Relaxed crystal structures

CaLa3H2 (R-3m), relaxed in r2SCAN:
{"group": "R-3m", "cell": {"a": 3.701, "c": 38.838}, "sites": [["Ca", "3a", 0, 0, 0], ["La", "3b", 0, 0, 0.5], ["La", "6c", 0, 0, 0.2477], ["H", "6c", 0, 0, 0.3097]]}

CaLa3H2 (R3m), relaxed in r2SCAN:
{"group": "R3m", "cell": {"a": 3.955, "c": 38.862}, "sites": [["Ca", "3a", 0, 0, 0], ["La", "3a", 0, 0, 0.2497], ["La", "3a", 0, 0, 0.5002], ["La", "3a", 0, 0, 0.7525], ["H", "3a", 0, 0, 0.8139], ["H", "3a", 0, 0, 0.4376]]}

CaPtH3 (Pm-3m), relaxed in r2SCAN:
{"group": "Pm-3m", "cell": {"a": 3.716}, "sites": [["Ca", "1a", 0, 0, 0], ["Pt", "1b", 0.5, 0.5, 0.5], ["H", "3c", 0, 0.5, 0.5]]}

Ca2SnH2 (I4/mmm), relaxed in r2SCAN:
{"group": "I4/mmm", "cell": {"a": 3.664, "c": 14.173}, "sites": [["Ca", "4e", 0, 0, 0.3419], ["Sn", "2a", 0, 0, 0], ["H", "4d", 0, 0.5, 0.25]]}

Ca2PbH2 (I4/mmm), relaxed in r2SCAN:
{"group": "I4/mmm", "cell": {"a": 3.706, "c": 14.208}, "sites": [["Ca", "4e", 0, 0, 0.3406], ["Pb", "2a", 0, 0, 0], ["H", "4d", 0, 0.5, 0.25]]}

Ca2BiH2 (I4/mmm), relaxed in r2SCAN:
{"group": "I4/mmm", "cell": {"a": 3.84, "c": 13.294}, "sites": [["Ca", "4e", 0, 0, 0.344], ["Bi", "2a", 0, 0, 0], ["H", "4d", 0, 0.5, 0.25]]}

CaSnH (P4/nmm), relaxed in r2SCAN:
{"group": "P4/nmm", "origin": 2, "cell": {"a": 3.959, "c": 7.75}, "sites": [["Ca", "2c", 0.25, 0.25, 0.1503], ["Sn", "2c", 0.25, 0.25, 0.5803], ["H", "2a", 0.75, 0.25, 0]]}

CaGeH (P4/nmm), relaxed in r2SCAN:
{"group": "P4/nmm", "origin": 2, "cell": {"a": 3.643, "c": 7.76}, "sites": [["Ca", "2c", 0.25, 0.25, 0.1679], ["Ge", "2c", 0.25, 0.25, 0.5669], ["H", "2a", 0.75, 0.25, 0]]}

CaSnH (P4/nmm), relaxed in PBEsol:
{"group": "P4/nmm", "origin": 2, "cell": {"a": 3.916, "c": 7.652}, "sites": [["Ca", "2c", 0.25, 0.25, 0.15], ["Sn", "2c", 0.25, 0.25, 0.5833], ["H", "2a", 0.75, 0.25, 0]]}

CaRhH (P4/mmm), relaxed in r2SCAN:
{"group": "P4/mmm", "cell": {"a": 3.51, "c": 3.481}, "sites": [["Ca", "1a", 0, 0, 0], ["Rh", "1d", 0.5, 0.5, 0.5], ["H", "1c", 0.5, 0.5, 0]]}

Ca2BiH2 (I4/mmm), relaxed in PBEsol:
{"group": "I4/mmm", "cell": {"a": 3.805, "c": 13.104}, "sites": [["Ca", "4e", 0, 0, 0.3437], ["Bi", "2a", 0, 0, 0], ["H", "4d", 0, 0.5, 0.25]]}
